Relaxed structures: I41/amd YSi2(001) on Fm-3m LaSe(100)

5 cells of YSi2(001) on 4 of LaSe(100), with [120] along [011]; the film is strained by −2.7% and −2.7% in the plane and +3.6% along its normal. The learned potential PET-MAD placed the film on the substrate, for up to three pairs of terminations. DFT then relaxed up to 6 Å on each side of the interface, with the rest of the substrate held and the rest of the film rigid, and the same atoms of each slab alone.

The interface (16 La, 16 Se, 40 Si and 20 Y atoms), relaxed in r2SCAN+rVV10:
92
Lattice="8.6033 0 0 0 8.6033 0 0 0 38.4" pbc="T T F"
Se 4.301 0.008 6.506
Se 8.602 0.008 6.506
Se 4.301 4.31 6.506
Se 8.602 4.31 6.506
La 2.149 2.159 6.8
La 6.45 2.159 6.8
La 2.149 6.461 6.8
La 6.45 6.461 6.8
La -0.001 0.003 9.656
La 4.301 0.003 9.656
Se 2.15 2.154 9.701
Se 6.451 2.154 9.701
La -0.001 4.304 9.656
La 4.301 4.304 9.656
Se 2.15 6.455 9.701
Se 6.451 6.455 9.701
La 2.165 2.166 12.652
La 6.437 2.162 12.654
La 2.167 6.437 12.655
La 6.439 6.433 12.651
Se 0.001 4.299 12.841
Se 4.302 4.299 12.844
Se 0 8.601 12.764
Se 4.302 8.601 12.845
Se 6.417 2.108 15.633
Se 2.115 2.183 15.627
Se 6.493 6.405 15.627
Se 2.186 6.479 15.637
La 0.003 8.598 15.84
La 0.001 4.292 16.198
La 4.306 8.589 16.215
La 4.303 4.292 16.568
Si 3.518 1.764 18.575
Si 6.831 3.444 18.591
Si 1.775 5.085 18.594
Si 5.092 6.782 18.577
Si 8.598 8.563 18.712
Y 0.848 2.527 19.831
Y 7.753 6.003 19.839
Y 2.556 7.711 19.842
Y 6.047 0.821 19.852
Y 4.303 4.266 20.043
Si 3.439 1.663 20.909
Si 6.895 3.434 20.936
Si 1.709 5.096 20.937
Si 5.161 6.868 20.913
Si 0.002 8.567 20.989
Si 7.742 1.703 22.234
Si 2.565 3.36 22.237
Si 6.038 5.169 22.24
Si 0.864 6.828 22.234
Si 4.299 8.568 22.228
Y 5.163 2.546 23.437
Y 3.44 5.983 23.438
Y 1.716 0.816 23.453
Y 0.001 4.265 23.456
Y 6.888 7.713 23.451
Si 7.744 1.684 24.692
Si 2.582 3.405 24.692
Si 6.023 5.125 24.692
Si 0.861 6.846 24.692
Si 4.302 8.566 24.692
Si 6.025 0.821 26.027
Si 0.863 2.542 26.027
Si 4.305 4.262 26.027
Si 7.746 5.983 26.027
Si 2.584 7.704 26.027
Y 3.445 1.681 27.169
Y 6.886 3.402 27.169
Y 1.724 5.122 27.169
Y 5.165 6.843 27.169
Y 0.003 8.563 27.169
Si 6.027 0.82 28.376
Si 0.865 2.541 28.376
Si 4.306 4.262 28.376
Si 7.747 5.982 28.376
Si 2.585 7.703 28.376
Si 1.729 0.824 29.685
Si 5.171 2.544 29.685
Si 0.009 4.265 29.685
Si 3.45 5.986 29.685
Si 6.891 7.706 29.685
Y 7.751 1.683 30.856
Y 2.589 3.404 30.856
Y 6.03 5.124 30.856
Y 0.868 6.845 30.856
Y 4.309 8.566 30.856
Si 1.726 0.822 31.991
Si 5.167 2.543 31.991
Si 0.005 4.264 31.991
Si 3.447 5.984 31.991
Si 6.888 7.705 31.991

The strained slab of I41/amd YSi2(001) alone (40 Si and 20 Y atoms), relaxed in r2SCAN+rVV10:
60
Lattice="8.6033 0 0 0 8.6033 0 0 0 26.88" pbc="T T F"
Si 3.443 1.676 6.766
Si 6.884 3.397 6.767
Si 1.722 5.118 6.766
Si 5.164 6.838 6.766
Si 0.001 8.559 6.766
Y 6.024 0.816 7.931
Y 0.862 2.537 7.931
Y 4.303 4.257 7.931
Y 7.745 5.978 7.931
Y 2.583 7.699 7.93
Si 3.443 1.677 9.066
Si 6.884 3.397 9.066
Si 1.723 5.118 9.066
Si 5.164 6.838 9.066
Si 0.002 8.559 9.066
Si 7.744 1.676 10.368
Si 2.582 3.397 10.368
Si 6.023 5.117 10.368
Si 0.862 6.838 10.368
Si 4.303 8.559 10.368
Y 1.721 0.815 11.569
Y 5.163 2.536 11.569
Y 0.001 4.257 11.569
Y 3.442 5.977 11.569
Y 6.883 7.698 11.569
Si 7.744 1.676 12.769
Si 2.582 3.397 12.769
Si 6.023 5.118 12.769
Si 0.861 6.838 12.769
Si 4.303 8.559 12.769
Si 6.025 0.813 14.103
Si 0.864 2.534 14.103
Si 4.305 4.255 14.103
Si 7.746 5.975 14.103
Si 2.584 7.696 14.103
Y 3.445 1.673 15.246
Y 6.886 3.394 15.246
Y 1.724 5.115 15.246
Y 5.166 6.835 15.246
Y 0.004 8.556 15.246
Si 6.027 0.813 16.452
Si 0.865 2.533 16.452
Si 4.306 4.254 16.452
Si 7.747 5.975 16.452
Si 2.586 7.695 16.452
Si 1.73 0.816 17.761
Si 5.171 2.537 17.761
Si 0.009 4.257 17.761
Si 3.45 5.978 17.761
Si 6.891 7.699 17.761
Y 7.751 1.675 18.932
Y 2.589 3.396 18.932
Y 6.03 5.117 18.932
Y 0.868 6.837 18.932
Y 4.31 8.558 18.932
Si 1.726 0.815 20.068
Si 5.168 2.535 20.068
Si 0.006 4.256 20.068
Si 3.447 5.977 20.068
Si 6.888 7.697 20.068
